Relaxed point defects in Y3ScO6 (Ia-3)

Each is one defect in a periodic cell, named by the atoms that it adds and removes. Nearby atoms may have rearranged, and its site needn't be the most stable one. Unless it was free, the lattice is the bulk crystal's, which may come from another functional.

One interstitial Sc atom (O48Sc9Y24, charge +2, atomic moments summing to 0.8 μB), loosely relaxed in r2SCAN:
81
Lattice="0 0 -10.4212 0 10.4212 0 10.4212 0 0" pbc="T T T"
Y 2.638 8.173 -10.411
O 6.632 3.881 -9.459
O 1.427 6.503 -9.441
O 8.938 9.043 -9.391
O 3.48 1.387 -9.326
Sc 1.186 1.186 -9.24
O 9.528 1.417 -9.077
O 3.922 4.322 -9.053
O 6.197 6.64 -9.095
O 4.281 9.001 -9.069
O 6.503 0.985 -9
O 1.097 3.48 -9.04
O 9.112 6.135 -9.011
O 1.349 9.528 -9.008
Y 5.179 2.622 -8.178
Y 0.001 7.792 -8.166
Y 8.172 0.016 -7.788
Y 2.248 5.178 -7.805
Y 7.428 5.219 -7.82
Y 3.158 10.293 -7.639
Y 5.253 7.774 -7.431
Y 10.293 2.787 -7.269
O 1.388 1.099 -6.946
O 6.149 3.787 -6.555
O 3.872 6.15 -6.641
O 6.564 9.453 -6.621
O 4.322 1.374 -6.506
O 9.023 4.368 -6.536
O 0.967 6.631 -6.547
O 9.48 9.027 -6.541
O 6.629 6.533 -6.164
O 9.001 1.358 -6.146
O 1.374 3.921 -6.105
O 3.89 9.022 -6.058
Y 2.621 2.249 -5.25
Y 7.773 2.995 -5.173
Sc 5.206 5.206 -5.22
Sc 10.411 5.268 -5.158
Y 2.607 7.428 -5.207
Y 7.822 8.174 -5.215
Sc 5.269 10.411 -5.161
Sc 10.372 10.4 -5.178
O 3.786 3.872 -4.278
O 1.416 9.113 -4.291
O 6.638 1.332 -4.231
O 8.996 6.563 -4.213
O 0.987 1.428 -3.923
O 9.454 3.806 -3.864
O 4.263 6.629 -3.894
O 6.214 8.997 -3.865
O 3.88 0.967 -3.797
O 6.533 4.262 -3.798
O 1.332 6.195 -3.788
O 9.111 9.502 -3.825
Y 5.218 2.607 -2.998
Y 0.003 7.82 -2.99
Y 2.995 5.254 -2.653
Y 2.262 0.001 -2.633
Y 7.437 0.003 -2.606
Y 8.173 5.212 -2.605
Y 0.014 2.639 -2.254
Y 5.211 7.822 -2.253
O 9.043 1.034 -1.488
O 4.367 3.891 -1.403
O 1.358 4.281 -1.425
O 6.563 6.215 -1.431
O 1.035 8.938 -1.384
O 3.885 9.479 -1.401
O 6.134 1.415 -1.314
O 9.503 6.601 -1.317
O 3.806 6.563 -0.973
O 1.417 1.35 -0.898
O 9.025 3.886 -0.949
O 6.601 9.111 -0.924
Sc 10.101 10.1 -0.326
Y 2.787 3.157 -0.133
Sc 10.398 5.247 -0.055
Y 7.793 2.261 -0.005
Sc 5.269 5.27 -0.016
Y 7.821 7.438 -0.004
Sc 5.246 10.372 -0.027

O in place of one Y atom (O49Sc8Y23, charge +1, atomic moments summing to 1.7 μB), loosely relaxed in r2SCAN:
80
Lattice="0 0 -10.4212 0 10.4212 0 10.4212 0 0" pbc="T T T"
Sc 5.185 5.204 -10.4
Y 7.797 7.453 -10.414
Y 2.686 8.213 -10.39
O 3.904 1.342 -9.711
O 6.588 3.868 -9.466
O 9.103 9.083 -9.458
O 1.419 6.638 -9.414
O 4.365 8.995 -9.181
O 9.462 1.441 -9.133
O 0.937 3.846 -9.129
O 6.132 6.647 -9.08
O 6.591 0.937 -9.026
O 3.85 4.193 -8.998
O 9.063 6.157 -8.988
O 1.354 9.691 -8.729
Y 5.179 2.496 -8.206
Y 10.365 7.717 -8.127
Y 8.226 -0.001 -7.823
Y 2.254 5.209 -7.824
Y 7.372 5.204 -7.823
O 2.148 10.399 -7.805
Y 10.355 2.698 -7.521
Y 5.171 7.911 -7.429
O 1.349 0.728 -6.921
O 9.065 4.263 -6.654
O 6.135 3.773 -6.566
O 3.855 6.208 -6.646
O 6.593 9.47 -6.628
O 4.36 1.43 -6.467
O 0.934 6.564 -6.518
O 9.462 8.972 -6.518
O 9.103 1.329 -6.186
O 1.417 3.775 -6.237
O 6.59 6.546 -6.181
O 3.91 9.055 -5.932
Y 2.688 2.198 -5.258
Sc 5.251 0.017 -5.217
Y 7.796 2.962 -5.24
Sc 5.19 5.207 -5.24
Sc 10.408 5.194 -5.192
Y 2.58 7.431 -5.202
Y 7.794 8.142 -5.204
Sc 10.345 10.319 -5.127
O 3.764 3.857 -4.281
O 6.669 1.341 -4.233
O 9.024 6.532 -4.238
O 1.39 9.066 -4.216
O 0.974 1.388 -4.001
O 9.434 3.789 -3.906
O 4.236 6.601 -3.887
O 6.211 8.986 -3.874
O 3.891 0.982 -3.765
O 6.53 4.26 -3.828
O 1.317 6.154 -3.784
O 9.105 9.437 -3.774
Y 5.213 2.611 -2.972
Y 0.008 7.787 -2.916
Y 2.266 0 -2.615
Y 2.978 5.201 -2.613
Y 8.155 5.212 -2.613
Y 7.441 10.414 -2.616
Y 0.015 2.627 -2.309
Y 5.222 7.797 -2.259
O 9.104 0.975 -1.454
O 3.893 9.428 -1.464
O 6.214 1.43 -1.357
O 1.314 4.262 -1.436
O 6.526 6.149 -1.393
O 4.237 3.805 -1.334
O 9.438 6.624 -1.314
O 0.979 9.022 -1.224
O 1.389 1.344 -1.007
O 9.022 3.881 -0.99
O 6.668 9.073 -0.994
O 3.762 6.557 -0.949
Sc 10.344 0.093 -0.098
Y 7.795 2.271 -0.015
Y 2.577 2.98 -0.029
Sc 10.404 5.215 -0.03
Sc 5.261 10.404 -0.027

O in place of one Y atom (O49Sc8Y23, charge -1), loosely relaxed in r2SCAN:
80
Lattice="0 0 -10.4212 0 10.4212 0 10.4212 0 0" pbc="T T T"
Sc 5.197 5.217 -10.4
Y 7.789 7.456 -10.409
Y 2.694 8.241 -10.365
Sc 5.188 10.418 -10.384
O 3.959 1.441 -9.765
O 6.598 3.87 -9.467
O 9.05 9.088 -9.467
O 1.427 6.618 -9.425
O 4.374 8.934 -9.205
O 9.446 1.454 -9.129
O 0.934 3.833 -9.128
O 6.166 6.62 -9.082
O 6.593 0.946 -9.007
O 3.853 4.242 -9.006
O 9.088 6.165 -8.999
O 1.247 9.65 -8.822
Y 5.145 2.485 -8.211
Y 10.391 7.767 -8.142
Y 2.243 5.205 -7.825
Y 7.39 5.215 -7.826
Y 8.219 10.419 -7.826
O 2.024 10.154 -7.649
Y 10.391 2.654 -7.516
Y 5.155 7.935 -7.436
O 1.252 0.708 -6.857
O 9.089 4.25 -6.662
O 3.852 6.181 -6.651
O 6.166 3.803 -6.571
O 6.6 9.478 -6.639
O 0.936 6.578 -6.529
O 9.453 8.972 -6.522
O 4.387 1.479 -6.436
O 9.064 1.338 -6.186
O 1.427 3.781 -6.231
O 6.597 6.549 -6.177
O 3.993 8.965 -5.854
Y 2.702 2.174 -5.292
Sc 5.194 5.204 -5.253
Sc 5.206 10.419 -5.253
Y 7.791 2.967 -5.24
Sc 10.419 5.203 -5.209
Y 2.624 7.457 -5.209
Y 7.786 8.153 -5.208
Sc 10.369 10.338 -5.156
O 3.763 3.847 -4.282
O 6.675 1.348 -4.228
O 9.022 6.532 -4.24
O 1.394 9.069 -4.214
O 0.96 1.396 -3.987
O 9.441 3.797 -3.908
O 4.253 6.584 -3.875
O 3.873 0.987 -3.755
O 6.534 4.263 -3.826
O 1.321 6.153 -3.792
O 6.246 8.979 -3.85
O 9.112 9.436 -3.78
Y 5.223 2.603 -2.973
Y 0.018 7.793 -2.933
Y 2.249 0 -2.614
Y 7.444 0 -2.61
Y 2.988 5.212 -2.616
Y 8.157 5.208 -2.614
Y 0.007 2.628 -2.299
Y 5.212 7.82 -2.255
O 3.868 9.439 -1.468
O 9.112 0.98 -1.443
O 6.234 1.438 -1.372
O 4.255 3.833 -1.357
O 1.319 4.264 -1.448
O 6.533 6.163 -1.41
O 9.439 6.627 -1.327
O 0.953 9.032 -1.239
O 1.389 1.358 -1.018
O 9.019 3.886 -0.988
O 6.663 9.073 -0.996
O 3.764 6.567 -0.948
Sc 10.366 0.093 -0.072
Y 7.775 2.267 -0.026
Y 2.627 2.967 -0.026
Sc 0.002 5.226 -0.024

O in place of one Y atom (O49Sc8Y23, charge -3), loosely relaxed in r2SCAN:
80
Lattice="0 0 -10.4212 0 10.4212 0 10.4212 0 0" pbc="T T T"
Sc 5.226 0.026 -10.419
Sc 5.191 5.229 -10.394
Sc 10.417 5.241 -10.417
Y 7.779 7.464 -10.399
Y 2.716 8.265 -10.268
O 3.971 1.452 -9.76
O 6.601 3.874 -9.452
O 1.387 6.527 -9.538
O 9.001 9.095 -9.471
O 4.592 8.92 -9.299
O 9.46 1.435 -9.111
O 0.934 3.805 -9.106
O 6.164 6.598 -9.071
O 6.593 0.977 -9.009
O 3.845 4.252 -8.992
O 9.081 6.162 -9.007
O 1.284 9.562 -9.021
Y 5.141 2.501 -8.2
Y 0.026 7.834 -8.168
O 2.073 8.784 -8.025
Y 8.2 0.007 -7.827
Y 2.203 5.221 -7.833
Y 7.404 5.231 -7.811
Y 0.016 2.582 -7.445
Y 5.136 7.966 -7.435
O 3.829 6.204 -6.665
O 6.148 3.844 -6.565
O 9.083 4.259 -6.627
O 6.588 9.495 -6.637
O 1.213 1.025 -6.543
O 0.878 6.561 -6.535
O 9.46 9.009 -6.547
O 4.416 1.512 -6.416
O 8.941 1.355 -6.193
O 1.43 3.88 -6.183
O 6.589 6.587 -6.182
O 4.018 8.976 -5.82
Sc 0.044 0.036 -5.254
Y 2.639 2.155 -5.307
Y 2.575 7.503 -5.257
Sc 5.205 0.027 -5.241
Y 7.77 2.996 -5.238
Sc 0 5.203 -5.224
Sc 5.162 5.237 -5.247
Y 7.814 8.197 -5.215
O 3.763 3.895 -4.267
O 6.662 1.38 -4.209
O 8.997 6.544 -4.242
O 1.404 9.102 -4.227
O 9.422 3.788 -3.882
O 4.226 6.631 -3.879
O 6.251 8.999 -3.851
O 0.967 1.421 -3.846
O 6.514 4.299 -3.818
O 1.318 6.191 -3.796
O 9.108 9.453 -3.786
O 3.871 0.994 -3.745
Y 5.2 2.625 -2.981
Y 0.002 7.835 -2.953
Y 2.239 0.003 -2.592
Y 7.478 0.02 -2.63
Y 2.971 5.241 -2.615
Y 8.16 5.225 -2.614
Y 0.004 2.624 -2.256
Y 5.205 7.847 -2.25
O 9.124 0.962 -1.403
O 6.262 1.479 -1.38
O 4.244 3.844 -1.35
O 1.32 4.255 -1.447
O 6.523 6.173 -1.405
O 3.877 9.458 -1.45
O 9.42 6.644 -1.333
O 0.967 9.02 -1.302
O 1.391 1.348 -0.962
O 8.988 3.893 -0.988
O 6.698 9.089 -1.041
O 3.78 6.574 -0.937
Sc 10.399 0.042 -0.039
Y 7.805 2.271 -0.002
Y 2.615 2.971 -0.007

O in place of one Y atom (O49Sc8Y23, charge -5), loosely relaxed in r2SCAN:
80
Lattice="0 0 -10.4212 0 10.4212 0 10.4212 0 0" pbc="T T T"
Sc 5.175 5.256 -10.396
Y 7.761 7.488 -10.381
Y 2.738 8.322 -10.096
O 3.969 1.513 -9.748
O 1.257 6.577 -9.736
O 8.972 9.106 -9.469
O 6.608 3.905 -9.448
O 4.691 9.044 -9.261
O 1.204 9.598 -9.153
O 9.444 1.476 -9.115
O 0.933 3.865 -9.102
O 6.128 6.607 -9.058
O 6.595 1.043 -8.998
O 3.842 4.301 -9.005
O 9.048 6.205 -8.993
Y 5.141 2.553 -8.191
Y 0.15 7.922 -8.218
Y 2.246 5.407 -7.889
O 2.766 7.615 -7.931
Y 8.189 0.018 -7.844
Y 7.395 5.254 -7.789
Y 0.036 2.61 -7.461
Y 4.973 7.903 -7.458
O 6.568 9.513 -6.65
O 1.23 1.035 -6.554
O 9.068 4.238 -6.64
O 9.472 9.034 -6.575
O 6.19 3.817 -6.54
O 0.732 6.564 -6.526
O 4.402 1.527 -6.422
O 3.855 5.889 -6.435
O 8.953 1.357 -6.196
O 1.421 3.906 -6.185
O 6.566 6.579 -6.16
O 4.031 8.957 -5.729
Y 2.562 7.455 -5.353
Sc 0.046 0.04 -5.272
Sc 5.211 0.024 -5.256
Y 2.633 2.195 -5.305
Y 7.791 8.207 -5.254
Y 7.783 2.98 -5.226
Sc 5.182 5.223 -5.16
Sc 10.415 5.189 -5.247
O 8.96 6.55 -4.252
O 1.398 9.084 -4.29
O 6.651 1.369 -4.212
O 3.743 3.874 -4.176
O 0.96 1.421 -3.865
O 9.415 3.792 -3.883
O 3.861 0.992 -3.757
O 6.534 4.23 -3.752
O 1.312 6.19 -3.82
O 4.234 6.645 -3.822
O 6.262 8.996 -3.847
O 9.1 9.467 -3.823
Y 5.178 2.611 -2.958
Y 10.414 7.839 -2.99
Y 7.489 0.029 -2.634
Y 8.148 5.243 -2.614
Y 2.956 5.279 -2.586
Y 2.228 10.407 -2.608
Y -0.001 2.63 -2.266
Y 5.18 7.885 -2.222
O 9.086 1.041 -1.466
O 1.303 4.267 -1.454
O 6.255 1.49 -1.376
O 6.508 6.196 -1.406
O 9.368 6.681 -1.356
O 0.916 9.049 -1.395
O 3.874 9.511 -1.415
O 4.234 3.862 -1.335
O 1.418 1.378 -1.007
O 8.963 3.915 -1.007
O 6.703 9.118 -1.044
O 3.789 6.601 -0.901
Sc 0.024 0.007 -0.035
Sc 5.23 0.095 -0.006
Y 7.817 2.29 -0.011
Y 2.588 3.005 0.001
Sc 10.368 5.272 -0.001

O in place of one Y atom (O49Sc8Y23, charge +2, atomic moments summing to 2.5 μB), loosely relaxed in r2SCAN:
80
Lattice="0 0 -10.4212 0 10.4212 0 10.4212 0 0" pbc="T T T"
Y 7.79 7.468 -10.414
O 3.881 1.307 -9.671
O 6.588 3.893 -9.487
O 9.114 9.085 -9.457
O 1.409 6.642 -9.413
O 4.402 8.997 -9.171
O 9.463 1.441 -9.139
O 0.938 3.855 -9.135
O 6.084 6.696 -9.073
O 6.601 0.955 -9.045
O 3.851 4.206 -9.019
O 9.033 6.153 -8.99
O 1.38 9.687 -8.733
Y 5.186 2.528 -8.295
Y 10.342 7.694 -8.122
Y 2.262 5.204 -7.825
Y 7.354 5.207 -7.824
O 2.147 10.306 -7.753
Y 8.224 10.42 -7.825
Y 10.339 2.72 -7.54
Y 5.184 7.888 -7.349
O 1.398 0.745 -6.962
O 9.033 4.263 -6.662
O 6.085 3.72 -6.574
O 3.852 6.205 -6.629
O 6.606 9.46 -6.602
O 4.418 1.426 -6.465
O 0.938 6.558 -6.519
O 9.482 8.983 -6.516
O 9.123 1.332 -6.192
O 1.41 3.762 -6.242
O 6.591 6.525 -6.16
O 3.897 9.09 -5.945
Y 2.663 2.222 -5.226
Y 7.792 2.947 -5.238
Sc 5.171 5.197 -5.22
Sc 10.402 5.202 -5.189
Y 2.583 7.451 -5.199
Y 7.824 8.131 -5.199
Sc 10.338 10.321 -5.109
Sc 5.28 10.36 -5.146
O 3.75 3.849 -4.272
O 6.662 1.32 -4.236
O 9.03 6.528 -4.233
O 1.386 9.074 -4.207
O 0.985 1.399 -3.999
O 9.428 3.786 -3.919
O 4.24 6.598 -3.885
O 6.237 8.964 -3.856
O 3.895 0.986 -3.774
O 6.528 4.255 -3.834
O 1.319 6.155 -3.793
O 9.109 9.432 -3.767
Y 5.221 2.617 -2.975
Y 0.012 7.778 -2.913
Y 2.967 5.208 -2.613
Y 8.151 5.21 -2.615
Y 2.273 10.417 -2.611
Y 7.459 10.417 -2.61
Y 0.009 2.638 -2.313
Y 5.219 7.795 -2.253
O 9.106 0.984 -1.46
O 6.227 1.448 -1.368
O 1.32 4.256 -1.434
O 6.525 6.159 -1.393
O 3.894 9.427 -1.45
O 4.237 3.81 -1.341
O 9.428 6.63 -1.311
O 0.982 9.018 -1.222
O 1.383 1.342 -1.021
O 9.024 3.888 -0.998
O 3.749 6.565 -0.956
O 6.656 9.093 -0.987
Sc 5.275 0.051 -0.073
Sc 10.334 0.102 -0.112
Y 7.814 2.286 -0.03
Y 2.582 2.956 -0.021
Sc 5.168 5.218 -0.006
Sc 10.403 5.211 -0.042
Y 2.66 8.192 -0.001

O in place of one Y atom (O49Sc8Y23, charge -2, atomic moments summing to 0.8 μB), loosely relaxed in r2SCAN:
80
Lattice="0 0 -10.4212 0 10.4212 0 10.4212 0 0" pbc="T T T"
Sc 5.199 5.212 -10.401
Y 7.783 7.466 -10.409
Y 2.761 8.227 -10.36
O 3.959 1.437 -9.76
O 6.599 3.875 -9.464
O 1.408 6.6 -9.458
O 9.075 9.089 -9.471
O 4.547 8.915 -9.31
O 9.471 1.429 -9.128
O 0.937 3.827 -9.105
O 6.167 6.603 -9.081
O 6.601 0.967 -9.024
O 3.85 4.249 -8.995
O 9.08 6.171 -8.994
O 1.421 9.599 -8.859
Y 5.141 2.49 -8.202
Y 10.379 7.761 -8.129
O 2.097 8.858 -7.929
Y 8.203 0.003 -7.827
Y 2.219 5.208 -7.812
Y 7.389 5.223 -7.811
Y 0.009 2.592 -7.444
Y 5.141 7.957 -7.45
O 3.832 6.212 -6.662
O 1.202 1.002 -6.564
O 6.146 3.833 -6.568
O 9.074 4.264 -6.626
O 6.587 9.487 -6.648
O 0.885 6.56 -6.52
O 9.458 8.999 -6.545
O 4.41 1.506 -6.425
O 8.941 1.349 -6.198
O 1.421 3.869 -6.179
O 6.593 6.577 -6.181
O 3.959 9.002 -5.893
Sc 5.193 0.027 -5.253
Y 2.634 2.144 -5.315
Sc 5.167 5.232 -5.25
Sc 0.029 0.036 -5.237
Y 7.769 2.996 -5.238
Sc 10.414 5.192 -5.209
Y 2.577 7.496 -5.235
Y 7.806 8.19 -5.218
O 3.764 3.889 -4.277
O 6.645 1.374 -4.233
O 8.997 6.55 -4.227
O 1.4 9.101 -4.199
O 0.96 1.422 -3.853
O 9.42 3.79 -3.88
O 4.231 6.63 -3.885
O 6.231 8.999 -3.871
O 3.864 0.986 -3.753
O 6.517 4.297 -3.818
O 1.312 6.188 -3.784
O 9.098 9.446 -3.778
Y 5.195 2.624 -2.996
Y 10.42 7.833 -2.943
Y 2.241 0.012 -2.595
Y 7.454 0.022 -2.649
Y 2.974 5.229 -2.632
Y 8.162 5.222 -2.612
Y 0.011 2.647 -2.265
Y 5.223 7.835 -2.27
O 3.887 9.443 -1.482
O 9.106 0.982 -1.434
O 6.251 1.479 -1.387
O 4.243 3.838 -1.358
O 1.324 4.275 -1.434
O 6.535 6.175 -1.406
O 9.432 6.644 -1.321
O 0.976 9.027 -1.227
O 1.376 1.355 -0.961
O 9.005 3.902 -0.974
O 3.785 6.564 -0.96
O 6.709 9.088 -1.042
Sc 10.338 0.09 -0.102
Sc 5.229 0.026 -0.009
Y 7.79 2.28 -0.011
Y 2.62 2.975 -0.004
Sc 0.003 5.236 -0.003

O in place of one Y atom (O49Sc8Y23, charge -4, atomic moments summing to 0.9 μB), loosely relaxed in r2SCAN:
80
Lattice="0 0 -10.4212 0 10.4212 0 10.4212 0 0" pbc="T T T"
Sc 5.172 5.25 -10.4
Y 7.751 7.484 -10.401
Sc 0.05 10.412 -10.415
Y 2.724 8.304 -10.198
O 3.969 1.511 -9.761
O 1.288 6.557 -9.649
O 6.597 3.901 -9.454
O 8.955 9.104 -9.469
O 4.612 9.041 -9.264
O 9.462 1.452 -9.105
O 0.91 3.843 -9.12
O 6.125 6.622 -9.067
O 1.233 9.475 -9.093
O 6.59 1.029 -9.002
O 3.825 4.297 -9.006
O 9.041 6.194 -9.015
Y 5.135 2.544 -8.196
Y 0.036 7.879 -8.222
Y 2.175 5.32 -7.891
Y 8.191 0.027 -7.836
Y 7.389 5.253 -7.805
O 2.869 7.56 -7.803
Y 0.024 2.6 -7.455
Y 5.082 7.978 -7.448
O 1.226 1.035 -6.551
O 9.064 4.248 -6.643
O 9.462 9.036 -6.564
O 6.581 9.528 -6.637
O 6.164 3.844 -6.549
O 3.838 6.008 -6.536
O 0.737 6.566 -6.537
O 4.409 1.529 -6.418
O 8.947 1.366 -6.19
O 1.427 3.904 -6.197
O 6.573 6.595 -6.172
O 4.049 8.977 -5.72
Sc 0.039 0.051 -5.264
Y 2.637 2.185 -5.305
Y 2.559 7.502 -5.327
Sc 5.219 0.045 -5.232
Y 7.776 2.994 -5.234
Sc 5.188 5.231 -5.181
Sc 10.409 5.202 -5.242
Y 7.805 8.214 -5.234
O 1.396 9.103 -4.276
O 6.663 1.389 -4.199
O 3.76 3.898 -4.229
O 8.97 6.553 -4.245
O 0.961 1.432 -3.857
O 9.406 3.791 -3.881
O 4.232 6.64 -3.856
O 6.515 4.286 -3.794
O 1.313 6.199 -3.826
O 6.271 9.009 -3.843
O 9.107 9.469 -3.806
O 3.868 1.013 -3.741
Y 5.19 2.628 -2.965
Y 0.001 7.844 -2.98
Y 7.492 0.034 -2.62
Y 8.149 5.241 -2.615
Y 2.956 5.273 -2.611
Y 2.23 10.42 -2.607
Y 10.41 2.616 -2.256
Y 5.184 7.881 -2.25
O 1.299 4.27 -1.463
O 9.109 0.998 -1.422
O 6.259 1.499 -1.373
O 6.504 6.195 -1.414
O 9.382 6.674 -1.356
O 0.954 9.031 -1.368
O 3.869 9.49 -1.434
O 4.23 3.863 -1.35
O 1.411 1.362 -0.984
O 8.965 3.911 -1.001
O 6.683 9.115 -1.04
O 3.778 6.593 -0.924
Sc 5.222 0.088 -0.01
Y 7.823 2.281 -0.002
Y 2.59 3.001 -0.013
Sc 10.376 5.263 -0.022

O in place of one Sc atom (O49Sc7Y24, charge +1, atomic moments summing to 1.7 μB), loosely relaxed in r2SCAN:
80
Lattice="0 0 -10.4212 0 10.4212 0 10.4212 0 0" pbc="T T T"
Sc 5.189 0.009 -10.413
Sc 5.198 5.214 -10.417
Y 2.632 8.149 -10.365
O 9.853 10.382 -9.888
O 6.632 3.892 -9.455
O 9.042 9.33 -9.453
O 3.799 1.347 -9.444
O 1.415 6.474 -9.433
O 9.502 1.113 -9.201
O 0.903 3.74 -9.09
O 6.168 6.639 -9.095
O 4.327 9.038 -9.077
O 6.592 1.017 -9
O 3.885 4.266 -8.992
O 9.055 6.302 -8.991
O 1.473 9.212 -8.787
Y 5.198 2.632 -8.167
Y 0.053 7.773 -8.087
Y 2.234 5.174 -7.808
Y 7.444 5.231 -7.813
Y 2.984 10.417 -7.805
Y 7.993 0.029 -7.606
Y 0.037 2.627 -7.406
Y 5.168 7.781 -7.441
O 1.301 0.962 -6.656
O 9.078 4.236 -6.648
O 3.846 6.149 -6.614
O 9.352 8.997 -6.577
O 6.466 9.417 -6.585
O 4.248 1.422 -6.529
O 6.167 3.806 -6.532
O 0.952 6.58 -6.524
O 8.956 1.368 -6.228
O 1.387 3.842 -6.181
O 6.586 6.525 -6.168
O 3.773 9.074 -6.161
Y 2.589 2.217 -5.206
Y 7.786 2.994 -5.183
Sc 5.18 5.198 -5.197
Sc 10.398 5.193 -5.197
Y 2.595 7.435 -5.205
Y 7.759 8.132 -5.182
Sc 5.146 10.404 -5.18
Sc 10.413 10.405 -5.203
O 6.573 1.332 -4.293
O 8.97 6.511 -4.265
O 1.353 9.076 -4.34
O 3.749 3.877 -4.241
O 0.908 1.391 -3.945
O 9.451 3.81 -3.891
O 4.236 6.632 -3.864
O 6.14 8.989 -3.874
O 3.85 0.934 -3.809
O 6.514 4.247 -3.768
O 1.311 6.135 -3.826
O 9.057 9.436 -3.815
Y 5.157 2.603 -2.98
Y 10.407 7.783 -3.022
Y 7.421 0.023 -2.649
Y 2.957 5.241 -2.585
Y 8.177 5.195 -2.603
Y 2.236 10.392 -2.612
Y 0.011 2.618 -2.266
Y 5.195 7.824 -2.231
O 8.895 1.25 -1.671
O 1.258 8.711 -1.52
O 1.32 4.328 -1.38
O 6.557 6.198 -1.413
O 3.921 9.478 -1.397
O 6.092 1.426 -1.334
O 4.26 3.828 -1.33
O 9.433 6.666 -1.335
O 1.651 1.503 -1.237
O 8.996 3.937 -0.914
O 3.832 6.539 -0.932
O 6.667 9.116 -0.939
Y 7.727 2.273 -0.119
Y 2.619 2.992 -0.005
Sc 0.002 5.233 -0.004
Y 7.771 7.422 -0.046

O in place of one Sc atom (O49Sc7Y24, charge -1), loosely relaxed in r2SCAN:
80
Lattice="0 0 -10.4212 0 10.4212 0 10.4212 0 0" pbc="T T T"
Sc 5.194 0.007 -10.41
Sc 5.206 5.208 -10.416
Y 2.607 8.164 -10.366
O 9.368 0.05 -10.079
O 6.644 3.872 -9.471
O 3.793 1.351 -9.436
O 1.406 6.47 -9.433
O 8.949 9.237 -9.343
O 9.442 1.206 -9.138
O 0.915 3.729 -9.086
O 6.166 6.619 -9.085
O 4.372 9.04 -9.068
O 6.57 1.006 -8.989
O 3.896 4.269 -8.994
O 9.042 6.291 -8.973
O 1.542 9.149 -8.71
Y 5.208 2.615 -8.18
Y 0.039 7.812 -8.101
Y 2.224 5.172 -7.827
Y 7.449 5.21 -7.822
Y 2.995 10.407 -7.809
Y 8.033 0.03 -7.635
Y 0.027 2.587 -7.432
Y 5.182 7.785 -7.437
O 1.317 0.961 -6.654
O 9.081 4.222 -6.651
O 3.857 6.138 -6.621
O 6.486 9.417 -6.581
O 4.264 1.426 -6.52
O 6.175 3.793 -6.523
O 0.952 6.58 -6.536
O 9.357 8.987 -6.532
O 8.965 1.364 -6.195
O 1.386 3.827 -6.196
O 6.601 6.512 -6.163
O 3.792 9.066 -6.153
Y 2.585 2.201 -5.209
Y 7.811 2.986 -5.161
Sc 5.188 5.192 -5.196
Sc 10.404 5.203 -5.208
Y 2.591 7.429 -5.223
Y 7.783 8.134 -5.171
Sc 0 10.398 -5.187
Sc 5.15 10.402 -5.183
O 1.352 9.069 -4.377
O 6.564 1.331 -4.301
O 8.979 6.499 -4.264
O 3.75 3.876 -4.238
O 0.912 1.375 -3.957
O 9.482 3.835 -3.897
O 4.245 6.639 -3.867
O 6.138 8.989 -3.878
O 3.853 0.917 -3.813
O 6.519 4.242 -3.762
O 1.323 6.128 -3.836
O 9.064 9.426 -3.782
Y 5.151 2.586 -2.972
Y 0.013 7.79 -2.988
Y 7.427 0.035 -2.649
Y 8.19 5.194 -2.577
Y 2.969 5.26 -2.574
Y 2.227 10.362 -2.584
Y 0.064 2.639 -2.276
Y 5.199 7.844 -2.212
O 8.834 1.403 -1.851
O 1.291 8.667 -1.538
O 1.329 4.392 -1.362
O 6.557 6.195 -1.407
O 3.945 9.492 -1.374
O 6.081 1.42 -1.323
O 1.704 1.542 -1.293
O 4.265 3.835 -1.334
O 9.413 6.665 -1.329
O 6.683 9.112 -0.96
O 9.022 3.951 -0.888
O 3.842 6.543 -0.915
Y 7.785 2.23 -0.115
Y 2.61 2.977 -0.023
Sc 0.005 5.244 -0.003
Y 7.778 7.444 -0.02

O in place of one Sc atom (O49Sc7Y24, charge -3), loosely relaxed in r2SCAN:
80
Lattice="0 0 -10.4212 0 10.4212 0 10.4212 0 0" pbc="T T T"
Y 2.598 8.181 -10.377
O 3.768 1.345 -9.454
O 6.603 3.875 -9.509
O 1.406 6.49 -9.477
O 8.939 9.111 -9.41
O 1.001 3.779 -9.108
O 9.101 6.043 -9.101
O 6.082 6.536 -9.125
O 4.354 9.046 -9.097
O 6.497 0.964 -9.03
O 3.893 4.253 -9.015
O 9.159 1.741 -8.906
O 1.521 9.126 -8.687
O 7.953 8.393 -8.489
Y 5.209 2.599 -8.213
Y 10.368 7.789 -8.149
Y 2.255 5.22 -7.854
Y 7.453 5.205 -7.873
Y 8.167 0.121 -7.785
Y 2.981 10.412 -7.82
Y 10.415 2.655 -7.459
Y 5.331 7.9 -7.494
O 1.351 1.024 -6.68
O 3.923 6.218 -6.683
O 6.188 3.81 -6.562
O 9.086 4.304 -6.613
O 0.957 6.616 -6.566
O 4.266 1.453 -6.538
O 9.542 9.099 -6.497
O 6.543 9.602 -6.527
O 1.447 3.926 -6.177
O 6.669 6.574 -6.203
O 3.859 9.1 -6.185
O 9.027 1.387 -6.088
Y 2.617 7.479 -5.284
Sc 0.033 0.038 -5.225
Sc 5.21 0.031 -5.201
Y 2.607 2.259 -5.233
Y 7.837 3.01 -5.184
Sc 0.016 5.233 -5.229
Sc 5.224 5.252 -5.248
Y 7.859 8.245 -5.245
O 1.425 9.11 -4.368
O 6.606 1.375 -4.263
O 3.803 3.924 -4.283
O 9.011 6.561 -4.301
O 0.981 1.433 -3.953
O 9.502 3.85 -3.903
O 1.357 6.185 -3.86
O 4.26 6.669 -3.918
O 6.178 9.003 -3.891
O 3.878 0.98 -3.814
O 6.542 4.288 -3.808
O 9.099 9.465 -3.784
Y 5.186 2.619 -2.988
Y 0.042 7.838 -3.006
Y 7.451 0.038 -2.622
Y 8.215 5.235 -2.628
Y 2.98 5.272 -2.618
Y 2.26 10.39 -2.6
Y 0.055 2.607 -2.272
Y 5.21 7.849 -2.243
O 8.911 1.28 -1.721
O 6.533 6.164 -1.458
O 1.278 8.726 -1.528
O 6.081 1.41 -1.353
O 4.249 3.831 -1.372
O 1.356 4.351 -1.436
O 9.441 6.68 -1.381
O 3.952 9.486 -1.41
O 1.682 1.511 -1.262
O 9.031 3.957 -0.987
O 3.818 6.556 -0.961
O 6.671 9.083 -0.985
Y 7.84 2.267 -0.067
Sc 5.215 0.019 -0.013
Y 2.61 2.979 -0.047
Sc 0.017 5.221 -0.037
Sc 5.195 5.199 -0.018
Y 7.769 7.392 -0.043
